Relaxed structures from a DFT study of the reaction O-Hf(NEtMe)3* + HCOOH → O-Hf(NEtMe)2(O2CH)* + HNEtMe (co-reactant's ligand exchange; following O-H* + Hf(NEtMe)4 → O-Hf(NEtMe)3* + HNEtMe; the grafted Hf is bonded to one O and one OH of the surface) on α-cristobalite SiO2(101) with 4.9 single silanols per nm²

They can include metastable forms and reference structures, such as a clean host or a free molecule. Learned potentials proposed many of the starting structures, and made any amorphous part.

A slab (C7H32HfN2O66Si32), relaxed in r2SCAN+rVV10 with the first 40 atoms held:
140
Lattice="12.8567 0 0 -2.0524 12.6918 0 0 0 27.5" pbc="T T F"
H 7.08 2.814 6
H 3.353 5.987 6
H -0.375 9.16 6
H 8.755 12.333 6
H 1.73 0.184 6.474
H 10.859 3.357 6.474
H 7.132 6.53 6.474
H 3.405 9.703 6.474
O 5.86 1.102 7.332
O 2.133 4.275 7.332
O 11.262 7.448 7.332
O 7.535 10.621 7.332
Si 6.589 2.542 7.355
Si 2.862 5.715 7.355
Si -0.866 8.888 7.355
Si 8.264 12.061 7.355
Si 2.254 0.295 7.843
O 9.267 0.518 7.773
Si 11.383 3.467 7.843
O 5.539 3.691 7.773
Si 7.656 6.64 7.843
O 1.812 6.864 7.773
Si 3.929 9.813 7.843
O 10.941 10.037 7.773
O 0 2.816 7.898
O 9.129 5.989 7.898
O 5.402 9.162 7.898
O 1.675 12.335 7.898
Si 5.232 0.017 8.345
O 2.383 1.84 8.29
Si 1.505 3.19 8.345
O 11.512 5.013 8.29
Si 10.634 6.363 8.345
O 7.785 8.186 8.29
Si 6.907 9.536 8.345
O 4.058 11.358 8.29
O 7.806 2.577 8.414
O 4.078 5.75 8.414
O 0.351 8.923 8.414
O 9.481 12.096 8.414
Si 9.1 1.72 8.842
O 10.407 2.671 8.866
Si 5.38 4.892 8.85
O 6.68 5.851 8.863
Si 1.651 8.067 8.861
O 2.957 9.017 8.862
Si 10.782 11.24 8.855
O -0.774 12.195 8.863
O 5.309 0.679 9.798
O 10.649 6.985 9.833
O 6.869 10.181 9.833
O 1.546 3.78 9.853
O 8.859 1.134 10.327
O 5.208 4.309 10.345
O 1.458 7.525 10.372
O 10.591 10.689 10.364
O 1.788 11.661 11.14
Si 4.558 0.415 11.189
O 0.009 2.164 11.249
Si 0.891 3.527 11.306
O 9.187 5.321 11.261
Si 9.988 6.731 11.278
O 5.503 8.471 11.279
Si 6.246 9.907 11.296
O 3.527 1.622 11.438
O -0.073 4.782 11.636
O 8.98 7.944 11.623
O 5.186 11.062 11.729
Si 9.364 1.327 11.845
Si 5.646 4.49 11.891
Si 1.922 7.747 11.914
Si 11.084 10.881 11.898
O 10.82 0.672 12.033
O -0.292 10.306 12.122
O 9.503 2.884 12.248
O 7.124 3.895 12.18
O 3.386 7.109 12.153
O 5.722 0.498 12.327
O 5.735 6.047 12.304
O 2.048 9.303 12.31
O -1.706 12.443 12.327
Si 12.337 1.111 12.361
Si 8.678 4.267 12.389
O 11.15 6.726 12.401
Si 4.936 7.447 12.412
O 7.446 9.958 12.378
Si 1.26 10.719 12.376
O 2.003 3.43 12.483
Si 3.369 2.58 12.75
Si 8.758 9.089 12.749
Si 4.957 12.3 12.739
O 8.313 0.555 12.809
O 4.603 3.66 12.802
Si -0.358 5.905 12.765
O 10.042 10.066 12.836
O 0.868 6.952 12.857
O 1.542 11.527 13.717
O 12.441 1.838 13.818
O 8.924 4.909 13.869
O 5.149 8.118 13.878
O 3.39 1.684 14.059
H 9.847 4.915 14.164
O -0.7 5.172 14.182
H 6.061 8.175 14.192
O 8.396 8.399 14.181
H -0.341 4.285 14.3
O 4.546 11.835 14.26
H 8.813 7.556 14.384
H 0.175 1.429 14.46
H 5.633 2.511 14.464
H 4.409 10.899 14.46
H -0.568 12.638 14.672
H 7.7 1.459 14.847
Hf 4.263 0.124 15.099
H 4.831 4.685 15.235
N 5.728 2.019 15.351
H 10.789 10.85 15.44
H -0.378 10.328 15.56
C 7.166 1.925 15.669
C -0.647 12.458 15.749
H 7.6 2.913 15.84
O 2.873 10.69 16.01
C -1.121 11.023 15.957
H 0.644 0.46 16.154
C 5.25 4.349 16.185
H 6.309 4.611 16.205
H 3.956 2.641 16.311
N 2.691 0.074 16.362
C 5.026 2.856 16.371
H 7.287 1.313 16.56
H 4.754 4.903 16.983
H -1.27 10.801 17.015
C 3.378 11.308 16.97
O 3.376 12.579 16.991
H 5.378 2.515 17.346
C 2.625 0.096 17.808
H 3.836 10.767 17.812
H 1.724 0.628 18.142
H 3.492 0.606 18.226
H 0.54 11.781 18.25

A slab (C10H41HfN3O66Si32), relaxed in r2SCAN+rVV10 with the first 40 atoms held:
153
Lattice="12.8567 0 0 -2.0524 12.6918 0 0 0 27.5" pbc="T T F"
H 7.08 2.814 6
H 3.353 5.987 6
H -0.375 9.16 6
H 8.755 12.333 6
H 1.73 0.184 6.474
H 10.859 3.357 6.474
H 7.132 6.53 6.474
H 3.405 9.703 6.474
O 5.86 1.102 7.332
O 2.133 4.275 7.332
O 11.262 7.448 7.332
O 7.535 10.621 7.332
Si 6.589 2.542 7.355
Si 2.862 5.715 7.355
Si -0.866 8.888 7.355
Si 8.264 12.061 7.355
Si 2.254 0.295 7.843
O 9.267 0.518 7.773
Si 11.383 3.467 7.843
O 5.539 3.691 7.773
Si 7.656 6.64 7.843
O 1.812 6.864 7.773
Si 3.929 9.813 7.843
O 10.941 10.037 7.773
O 0 2.816 7.898
O 9.129 5.989 7.898
O 5.402 9.162 7.898
O 1.675 12.335 7.898
Si 5.232 0.017 8.345
O 2.383 1.84 8.29
Si 1.505 3.19 8.345
O 11.512 5.013 8.29
Si 10.634 6.363 8.345
O 7.785 8.186 8.29
Si 6.907 9.536 8.345
O 4.058 11.358 8.29
O 7.806 2.577 8.414
O 4.078 5.75 8.414
O 0.351 8.923 8.414
O 9.481 12.096 8.414
Si 9.107 1.722 8.845
Si 1.652 8.063 8.849
Si 10.784 11.236 8.849
O 10.408 2.676 8.865
Si 5.378 4.891 8.851
O 6.679 5.849 8.862
O 2.952 9.021 8.862
O -0.781 12.203 8.863
O 5.221 0.697 9.805
O 1.508 3.814 9.835
O 10.657 7.003 9.825
O 6.893 10.188 9.827
O 8.933 1.137 10.343
O 5.201 4.295 10.34
O 1.476 7.449 10.331
O 10.629 10.629 10.338
Si 4.533 0.469 11.246
O 1.694 11.75 11.208
O 0.044 2.235 11.345
Si 0.867 3.635 11.301
O 9.19 5.369 11.258
Si 9.984 6.779 11.269
O 5.486 8.549 11.303
Si 6.257 9.968 11.295
O 3.55 1.691 11.62
O -0.129 4.867 11.617
O 8.974 7.996 11.594
O 5.241 11.167 11.675
Si 1.974 7.723 11.849
Si 9.406 1.376 11.868
Si 5.683 4.531 11.868
Si -1.731 10.855 11.865
O 7.15 3.899 12.124
O 3.427 7.076 12.123
O 2.117 9.298 12.122
O 10.861 0.729 12.159
O 9.55 2.94 12.226
O 5.828 6.103 12.192
O -0.27 10.258 12.161
O -1.641 12.44 12.179
O 5.73 0.48 12.336
Si 12.417 1.095 12.376
O 2.018 3.646 12.429
Si 8.689 4.301 12.375
O 11.138 6.804 12.404
Si 4.971 7.457 12.393
O 7.455 10.012 12.385
Si 1.294 10.671 12.367
Si 8.763 9.127 12.735
O 8.341 0.626 12.828
Si 3.351 2.791 12.81
O 4.627 3.794 12.837
Si -0.361 6 12.755
O 0.9 7.005 12.83
O 10.043 10.112 12.815
Si 4.992 12.348 12.751
O 1.682 11.284 13.78
O 12.596 1.599 13.932
O 8.902 4.943 13.856
O 5.155 8.036 13.894
H 6.147 1.871 14.215
O 3.05 2.122 14.233
H 9.793 4.875 14.222
O -0.682 5.328 14.203
H 6.057 8.181 14.207
O 8.416 8.44 14.168
H 0.651 1.65 14.261
O 4.654 11.787 14.25
H 8.278 12.01 14.336
H 8.838 7.602 14.384
H 0.005 4.805 14.623
H 2.843 8.902 14.795
H 3.778 1.752 14.871
H 5.427 11.717 14.864
H -0.226 12.603 14.897
H 11.345 1.06 15.07
H -0.989 10.227 15.119
H 10.524 11.369 15.115
C 7.843 12.516 15.212
C 6.077 1.985 15.296
H 5.905 3.051 15.485
Hf 2.531 11.818 15.514
O 10.566 0.874 15.644
H 7.046 1.717 15.737
C -1.46 11.037 15.681
O 6.821 12.145 15.747
N 4.978 1.179 15.84
H 2.435 7.556 15.844
C 2.493 8.644 15.798
H 1.484 9.043 15.937
C -0.474 12.185 15.878
H 1.087 0.3 16.452
N 0.764 11.794 16.533
H 11.04 10.637 16.631
H 3.889 3.549 16.725
H 4.439 8.722 16.713
N 3.558 10.625 16.785
C 3.448 9.182 16.85
H 2.673 2.294 16.983
C 4.699 1.599 17.231
C 3.632 2.679 17.334
H 5.636 1.951 17.683
H 5.464 10.721 17.699
H 4.576 12.24 17.678
H 4.381 0.74 17.829
C 4.46 11.158 17.787
H 3.103 8.88 17.854
C 0.565 11.434 17.921
H -0.096 10.567 18.045
H 3.515 3.008 18.369
H 1.52 11.183 18.384
H 0.118 12.265 18.491
H 4.097 10.958 18.807

A slab (C10H41HfN3O66Si32), relaxed in r2SCAN+rVV10 with the first 40 atoms held:
153
Lattice="12.8567 0 0 -2.0524 12.6918 0 0 0 27.5" pbc="T T F"
H 7.08 2.814 6
H 3.353 5.987 6
H -0.375 9.16 6
H 8.755 12.333 6
H 1.73 0.184 6.474
H 10.859 3.357 6.474
H 7.132 6.53 6.474
H 3.405 9.703 6.474
O 5.86 1.102 7.332
O 2.133 4.275 7.332
O 11.262 7.448 7.332
O 7.535 10.621 7.332
Si 6.589 2.542 7.355
Si 2.862 5.715 7.355
Si -0.866 8.888 7.355
Si 8.264 12.061 7.355
Si 2.254 0.295 7.843
O 9.267 0.518 7.773
Si 11.383 3.467 7.843
O 5.539 3.691 7.773
Si 7.656 6.64 7.843
O 1.812 6.864 7.773
Si 3.929 9.813 7.843
O 10.941 10.037 7.773
O 0 2.816 7.898
O 9.129 5.989 7.898
O 5.402 9.162 7.898
O 1.675 12.335 7.898
Si 5.232 0.017 8.345
O 2.383 1.84 8.29
Si 1.505 3.19 8.345
O 11.512 5.013 8.29
Si 10.634 6.363 8.345
O 7.785 8.186 8.29
Si 6.907 9.536 8.345
O 4.058 11.358 8.29
O 7.806 2.577 8.414
O 4.078 5.75 8.414
O 0.351 8.923 8.414
O 9.481 12.096 8.414
Si 9.105 1.72 8.853
O 10.408 2.673 8.867
Si 5.378 4.893 8.853
O 6.681 5.849 8.862
Si 1.649 8.063 8.851
O 2.953 9.018 8.863
Si 10.785 11.239 8.851
O -0.776 12.199 8.863
O 5.22 0.702 9.801
O 1.528 3.826 9.825
O 10.667 6.997 9.824
O 6.904 10.171 9.835
O 1.443 7.461 10.334
O 10.616 10.663 10.348
O 8.921 1.148 10.364
O 5.202 4.321 10.353
O 9.228 5.309 11.234
O 1.782 11.7 11.225
Si 4.564 0.448 11.251
O 0.081 2.164 11.252
Si 0.868 3.583 11.272
Si 10 6.735 11.262
O 5.5 8.506 11.303
Si 6.281 9.917 11.3
O -0.157 4.789 11.601
O 8.965 7.931 11.588
O 3.554 1.636 11.651
O 5.259 11.111 11.689
Si 9.426 1.35 11.888
Si 5.671 4.535 11.889
Si 1.945 7.681 11.859
Si -1.732 10.86 11.877
O 7.143 3.913 12.14
O 3.407 7.032 12.07
O -0.26 10.261 12.117
O 10.891 0.742 12.151
O 2.093 9.245 12.197
O 5.801 0.51 12.301
O 9.505 2.903 12.303
O 5.803 6.095 12.275
O -1.643 12.425 12.268
Si 12.447 1.114 12.391
O 2.013 3.607 12.406
Si 8.686 4.295 12.382
O 11.151 6.769 12.396
Si 4.93 7.449 12.401
O 7.474 9.942 12.397
Si 1.298 10.646 12.379
Si -0.374 5.916 12.746
Si 8.799 9.064 12.732
Si 4.999 12.303 12.741
Si 3.342 2.766 12.81
O 4.621 3.762 12.837
O 0.892 6.917 12.829
O 10.064 10.062 12.802
O 8.414 0.509 12.87
O 8.909 4.999 13.838
O 1.635 11.29 13.793
O -0.194 1.786 13.858
O 4.996 8.08 13.888
H 0.704 1.74 14.219
H 6.148 1.827 14.224
O 3.031 2.124 14.246
H 9.818 4.977 14.17
O -0.721 5.201 14.17
H 8.705 7.417 14.246
O 8.552 8.366 14.18
O 4.58 11.759 14.224
H 5.815 8.43 14.256
H 7.379 12.313 14.287
H -0.301 4.354 14.352
H 5.226 11.164 14.69
H 3.751 1.762 14.875
H 2.737 8.863 14.852
O 8.022 11.937 14.925
H -0.248 12.651 14.949
H -1.018 10.279 15.102
H 10.501 11.436 15.148
C 6.077 1.963 15.301
O 6.476 10.345 15.346
H 5.907 3.034 15.467
C 7.577 10.837 15.496
Hf 2.488 11.822 15.522
H 7.05 1.71 15.746
C -1.483 11.073 15.692
N 4.989 1.164 15.866
H 2.298 7.564 15.946
C 2.394 8.647 15.867
C -0.495 12.212 15.92
H 1.401 9.084 16.009
H 8.341 10.395 16.142
H 1.069 0.316 16.509
H 11.031 10.639 16.634
N 0.744 11.804 16.568
H 3.977 3.581 16.732
H 4.357 8.689 16.755
N 3.54 10.622 16.775
C 3.382 9.184 16.889
H 2.716 2.373 16.993
C 4.716 1.603 17.251
C 3.689 2.723 17.344
H 4.607 12.23 17.616
H 5.662 1.925 17.709
H 5.424 10.664 17.732
H 4.363 0.758 17.849
C 4.443 11.159 17.771
H 3.04 8.928 17.906
C 0.55 11.423 17.95
H -0.109 10.551 18.062
H 3.581 3.063 18.376
H 1.506 11.166 18.409
H 0.101 12.244 18.533
H 4.053 11.028 18.793

A slab (C10H41HfN3O66Si32), relaxed in r2SCAN+rVV10 with the first 40 atoms held:
153
Lattice="12.8567 0 0 -2.0524 12.6918 0 0 0 27.5" pbc="T T F"
H 7.08 2.814 6
H 3.353 5.987 6
H -0.375 9.16 6
H 8.755 12.333 6
H 1.73 0.184 6.474
H 10.859 3.357 6.474
H 7.132 6.53 6.474
H 3.405 9.703 6.474
O 5.86 1.102 7.332
O 2.133 4.275 7.332
O 11.262 7.448 7.332
O 7.535 10.621 7.332
Si 6.589 2.542 7.355
Si 2.862 5.715 7.355
Si -0.866 8.888 7.355
Si 8.264 12.061 7.355
Si 2.254 0.295 7.843
O 9.267 0.518 7.773
Si 11.383 3.467 7.843
O 5.539 3.691 7.773
Si 7.656 6.64 7.843
O 1.812 6.864 7.773
Si 3.929 9.813 7.843
O 10.941 10.037 7.773
O 0 2.816 7.898
O 9.129 5.989 7.898
O 5.402 9.162 7.898
O 1.675 12.335 7.898
Si 5.232 0.017 8.345
O 2.383 1.84 8.29
Si 1.505 3.19 8.345
O 11.512 5.013 8.29
Si 10.634 6.363 8.345
O 7.785 8.186 8.29
Si 6.907 9.536 8.345
O 4.058 11.358 8.29
O 7.806 2.577 8.414
O 4.078 5.75 8.414
O 0.351 8.923 8.414
O 9.481 12.096 8.414
Si 9.106 1.721 8.845
Si 5.379 4.891 8.849
Si 1.651 8.064 8.849
O 10.409 2.675 8.865
O 6.679 5.85 8.862
O 2.952 9.021 8.862
Si 10.785 11.236 8.851
O -0.78 12.204 8.862
O 5.22 0.693 9.807
O 1.508 3.812 9.836
O 10.656 7.002 9.826
O 6.895 10.19 9.827
O 8.926 1.136 10.341
O 5.204 4.293 10.336
O 1.468 7.454 10.33
O 10.64 10.631 10.342
O 1.702 11.748 11.227
Si 4.536 0.469 11.25
O 0.041 2.233 11.346
Si 0.864 3.633 11.3
O 9.194 5.368 11.264
Si 9.987 6.779 11.271
O 5.486 8.551 11.297
Si 6.259 9.968 11.293
O 3.553 1.692 11.621
O -0.132 4.864 11.615
O 8.979 7.998 11.597
O 5.242 11.167 11.676
Si 1.975 7.719 11.847
Si 9.406 1.372 11.865
Si 5.688 4.533 11.863
Si -1.722 10.858 11.871
O 10.859 0.72 12.146
O 7.152 3.897 12.123
O 3.428 7.065 12.102
O 2.119 9.29 12.136
O 9.553 2.936 12.225
O 5.836 6.105 12.181
O -0.262 10.264 12.18
O -1.637 12.443 12.186
O 5.735 0.485 12.338
Si 12.411 1.093 12.375
O 2.015 3.643 12.429
Si 8.691 4.297 12.377
O 11.142 6.806 12.405
Si 4.969 7.453 12.379
O 7.456 10.01 12.386
Si 1.306 10.668 12.388
Si 8.767 9.13 12.736
O 8.346 0.622 12.831
Si 3.354 2.798 12.806
O 4.625 3.805 12.831
Si -0.359 5.997 12.754
O 0.906 6.995 12.831
O 10.047 10.116 12.817
Si 4.994 12.347 12.752
O 1.703 11.272 13.802
O 12.571 1.599 13.932
O 8.901 4.931 13.862
O 5.138 8.028 13.884
H 6.193 1.924 14.171
O 3.065 2.133 14.236
H 9.791 4.864 14.229
O -0.682 5.323 14.202
H 6.037 8.175 14.201
O 8.422 8.447 14.173
H 0.619 1.628 14.279
O 4.652 11.787 14.25
H 8.861 7.623 14.402
H 8.239 12.003 14.365
H 0.005 4.799 14.62
H -0.241 12.585 14.822
H 3.809 1.803 14.866
H 5.413 11.74 14.882
H 11.321 1.057 15.07
H 10.532 11.324 15.131
H -0.949 10.222 15.209
C 7.813 12.522 15.239
C 6.141 2.052 15.25
H 5.969 3.121 15.428
H 2.979 9.251 15.464
Hf 2.538 11.909 15.52
O 10.546 0.879 15.654
H 7.117 1.792 15.679
C -1.442 11.055 15.716
N 5.059 1.247 15.823
C -0.486 12.239 15.831
O 6.791 12.165 15.784
H 1.051 0.383 16.339
H 4.447 8.898 16.337
C 3.447 9.338 16.46
N 0.756 11.93 16.523
H 3.945 3.597 16.73
H 11.069 10.711 16.692
N 3.565 10.749 16.799
H 2.759 2.315 17
H 2.564 7.476 17.119
C 4.802 1.664 17.217
C 3.714 2.721 17.34
C 2.628 8.515 17.45
H 1.616 8.916 17.533
H 5.741 2.034 17.65
H 4.515 0.801 17.827
H 5.419 10.587 17.789
C 4.424 11.031 17.926
C 0.553 11.722 17.942
H 4.565 12.109 18.031
H -0.146 10.902 18.154
H 3.602 3.045 18.377
H 3.083 8.521 18.442
H 1.498 11.47 18.426
H 0.149 12.625 18.428
H 4.018 10.653 18.874

A slab (C10H41HfN3O66Si32), relaxed in r2SCAN+rVV10 with the first 40 atoms held:
153
Lattice="12.8567 0 0 -2.0524 12.6918 0 0 0 27.5" pbc="T T F"
H 7.08 2.814 6
H 3.353 5.987 6
H -0.375 9.16 6
H 8.755 12.333 6
H 1.73 0.184 6.474
H 10.859 3.357 6.474
H 7.132 6.53 6.474
H 3.405 9.703 6.474
O 5.86 1.102 7.332
O 2.133 4.275 7.332
O 11.262 7.448 7.332
O 7.535 10.621 7.332
Si 6.589 2.542 7.355
Si 2.862 5.715 7.355
Si -0.866 8.888 7.355
Si 8.264 12.061 7.355
Si 2.254 0.294 7.843
O 9.266 0.518 7.774
Si 11.383 3.467 7.843
O 5.539 3.691 7.774
Si 7.656 6.64 7.843
O 1.812 6.864 7.774
Si 3.929 9.813 7.843
O 10.942 10.037 7.774
O 0 2.816 7.898
O 9.129 5.989 7.898
O 5.402 9.162 7.898
O 1.675 12.335 7.898
Si 5.232 0.017 8.345
O 2.383 1.84 8.29
Si 1.505 3.19 8.345
O 11.512 5.013 8.29
Si 10.634 6.363 8.345
O 7.785 8.186 8.29
Si 6.907 9.536 8.345
O 4.058 11.358 8.29
O 7.806 2.577 8.414
O 4.078 5.75 8.414
O 0.351 8.923 8.414
O 9.48 12.096 8.414
Si 5.379 4.891 8.848
Si 9.105 1.72 8.85
O 10.407 2.675 8.865
O 6.679 5.85 8.863
Si 1.651 8.063 8.852
O 2.952 9.021 8.862
Si 10.784 11.239 8.855
O -0.778 12.201 8.861
O 5.22 0.688 9.811
O 1.517 3.827 9.827
O 10.644 7.004 9.826
O 6.905 10.183 9.825
O 8.916 1.14 10.348
O 5.207 4.289 10.336
O 1.473 7.458 10.339
O 10.631 10.666 10.358
Si 4.531 0.463 11.25
O 1.687 11.748 11.228
O 0.026 2.211 11.267
Si 0.833 3.616 11.268
O 9.171 5.377 11.267
Si 9.967 6.789 11.269
O 5.44 8.562 11.278
Si 6.238 9.966 11.276
O 3.546 1.689 11.617
O -0.166 4.846 11.583
O 8.959 8.008 11.594
O 5.225 11.182 11.613
Si 9.394 1.372 11.878
Si 5.674 4.548 11.864
Si 1.939 7.721 11.87
Si -1.76 10.894 11.897
O 10.852 0.745 12.147
O 9.518 2.94 12.23
O 7.13 3.921 12.166
O 5.803 6.122 12.171
O 3.4 7.097 12.162
O 2.061 9.295 12.163
O -0.299 10.296 12.208
O 5.722 0.486 12.349
O -1.666 12.469 12.25
Si 12.396 1.141 12.389
O 1.979 3.632 12.41
Si 8.679 4.311 12.39
O 11.126 6.813 12.4
Si 4.951 7.476 12.385
O 7.411 9.998 12.39
Si 1.268 10.687 12.399
Si -0.395 5.963 12.737
Si 8.736 9.138 12.737
Si 4.988 12.334 12.716
O 8.327 0.611 12.835
Si 3.329 2.816 12.766
O 4.596 3.819 12.824
O 0.869 6.967 12.828
O 10.011 10.123 12.822
O 1.677 11.323 13.803
O -0.256 1.796 13.867
O 8.915 4.948 13.869
O 5.19 8.058 13.879
O 3.015 2.162 14.216
H 9.828 4.931 14.187
O -0.736 5.24 14.158
H 6.108 8.157 14.164
O 8.382 8.437 14.165
O 4.621 11.686 14.183
H 0.623 1.702 14.258
H 6.336 1.795 14.345
H -0.288 4.412 14.359
H 8.84 7.624 14.398
H 2.876 9.003 14.581
H 3.714 1.804 14.787
H 5.35 11.572 14.812
H -0.223 12.67 14.871
H -1.091 10.355 15.122
H 5.404 2.986 15.235
H 10.464 11.551 15.164
C 6.032 2.096 15.345
H 2.346 7.57 15.442
C 2.437 8.655 15.518
H 1.427 9.066 15.618
Hf 2.528 11.779 15.558
C -1.515 11.181 15.698
H 6.927 2.416 15.894
C -0.484 12.293 15.864
N 5.347 1.002 16.044
O 8.003 0.002 16.274
H 7.052 0.333 16.345
H 1.108 0.442 16.414
N 0.743 11.881 16.535
H 4.299 8.567 16.586
C 3.312 9.042 16.695
H 11.004 10.789 16.658
N 3.465 10.485 16.819
H 3.969 3.328 16.868
H 2.872 1.944 17.008
H 9.782 0.127 17.183
C 8.749 0.497 17.263
C 4.938 1.445 17.397
C 3.764 2.414 17.427
H 2.876 8.644 17.625
H 5.812 1.886 17.893
C 0.526 11.593 17.939
H 4.667 0.565 17.989
H 5.238 10.41 17.976
C 4.214 10.809 18.018
O 8.354 1.244 18.116
H -0.21 10.795 18.095
H 4.289 11.885 18.178
H 1.455 11.269 18.409
H 3.546 2.702 18.458
H 0.161 12.482 18.48
H 3.736 10.376 18.91

A slab (C7H32HfN2O66Si32), relaxed in r2SCAN+rVV10 with the first 40 atoms held:
140
Lattice="12.8567 0 0 -2.0524 12.6918 0 0 0 27.5" pbc="T T F"
H 7.08 2.814 6
H 3.353 5.987 6
H -0.375 9.16 6
H 8.755 12.333 6
H 1.73 0.184 6.474
H 10.859 3.357 6.474
H 7.132 6.53 6.474
H 3.405 9.703 6.474
O 5.86 1.102 7.332
O 2.133 4.275 7.332
O 11.262 7.448 7.332
O 7.535 10.621 7.332
Si 6.589 2.542 7.355
Si 2.862 5.715 7.355
Si -0.866 8.888 7.355
Si 8.264 12.061 7.355
Si 2.254 0.295 7.843
O 9.267 0.518 7.773
Si 11.383 3.467 7.843
O 5.539 3.691 7.773
Si 7.656 6.64 7.843
O 1.812 6.864 7.773
Si 3.929 9.813 7.843
O 10.941 10.037 7.773
O 0 2.816 7.898
O 9.129 5.989 7.898
O 5.402 9.162 7.898
O 1.675 12.335 7.898
Si 5.232 0.017 8.345
O 2.383 1.84 8.29
Si 1.505 3.19 8.345
O 11.512 5.013 8.29
Si 10.634 6.363 8.345
O 7.785 8.186 8.29
Si 6.907 9.536 8.345
O 4.058 11.358 8.29
O 7.806 2.577 8.414
O 4.078 5.75 8.414
O 0.351 8.923 8.414
O 9.481 12.096 8.414
Si 9.102 1.719 8.849
Si 5.381 4.895 8.849
O 10.407 2.671 8.866
O 6.68 5.852 8.862
Si 1.65 8.062 8.85
O 2.951 9.02 8.864
Si 10.781 11.24 8.858
O -0.774 12.194 8.862
O 5.249 0.679 9.815
O 1.527 3.794 9.84
O 10.66 6.998 9.827
O 6.914 10.189 9.823
O 8.866 1.139 10.339
O 1.464 7.444 10.331
O 5.213 4.33 10.351
O 10.602 10.688 10.368
Si 4.546 0.448 11.245
O 9.234 5.314 11.25
O 5.473 8.505 11.221
O 1.713 11.723 11.193
O 0.05 2.162 11.294
Si 0.867 3.559 11.293
Si 10.005 6.739 11.274
Si 6.262 9.914 11.267
O 3.57 1.672 11.606
O -0.136 4.793 11.595
O 8.975 7.938 11.611
O 5.219 11.092 11.655
Si 9.389 1.323 11.859
Si 5.689 4.552 11.882
Si 1.935 7.687 11.861
Si 11.072 10.882 11.911
O 10.844 0.674 12.033
O 7.153 3.926 12.145
O 3.41 7.086 12.135
O 2.055 9.264 12.16
O -0.307 10.286 12.157
O 9.512 2.88 12.263
O 5.813 6.118 12.263
Si 1.258 10.659 12.342
O -1.704 12.435 12.348
O 5.731 0.445 12.363
Si 12.357 1.123 12.421
O 2.016 3.586 12.429
Si 8.708 4.274 12.383
O 11.162 6.763 12.404
Si 4.952 7.476 12.368
O 7.428 9.935 12.385
Si 8.75 9.071 12.747
Si 4.992 12.281 12.713
O 8.335 0.541 12.825
Si 3.369 2.774 12.795
O 4.628 3.797 12.826
Si -0.366 5.901 12.752
O 0.889 6.922 12.832
O 10.025 10.059 12.838
O 12.46 1.855 13.849
O 5.166 8.188 13.826
O 1.654 11.29 13.755
O 8.942 4.939 13.854
H 6.407 1.982 14.131
O 3.19 2.079 14.227
H 9.85 4.9 14.184
O -0.692 5.165 14.167
H 6.073 8.151 14.163
O 8.382 8.363 14.169
O 4.593 11.626 14.193
H -0.344 4.272 14.291
H 8.776 7.504 14.352
H 4.896 10.724 14.366
H -0.501 12.214 14.535
H -0.027 1.402 14.656
H 3.973 1.854 14.807
H 2.128 8.765 14.841
C 6.372 2.024 15.218
Hf 2.535 11.952 15.387
C 1.653 -0.001 15.524
H 6.197 3.073 15.483
H 7.36 1.741 15.608
N 5.32 1.161 15.738
O 0.792 0.755 15.946
C 1.75 8.737 15.865
H 0.868 9.381 15.927
H 1.43 7.715 16.071
O 0.69 12.373 16.164
N 3.269 10.536 16.62
H 3.689 8.492 16.751
C 2.826 9.168 16.843
H 4.465 3.475 16.949
H 3.119 2.326 17.038
C 5.069 1.407 17.171
H 5.249 10.212 17.292
H 4.743 11.904 17.269
C 4.11 2.561 17.43
C 4.398 10.885 17.469
H 4.642 0.502 17.637
H 6.029 1.571 17.68
H 2.46 9.067 17.876
H 4.02 2.755 18.5
H 4.141 10.821 18.534
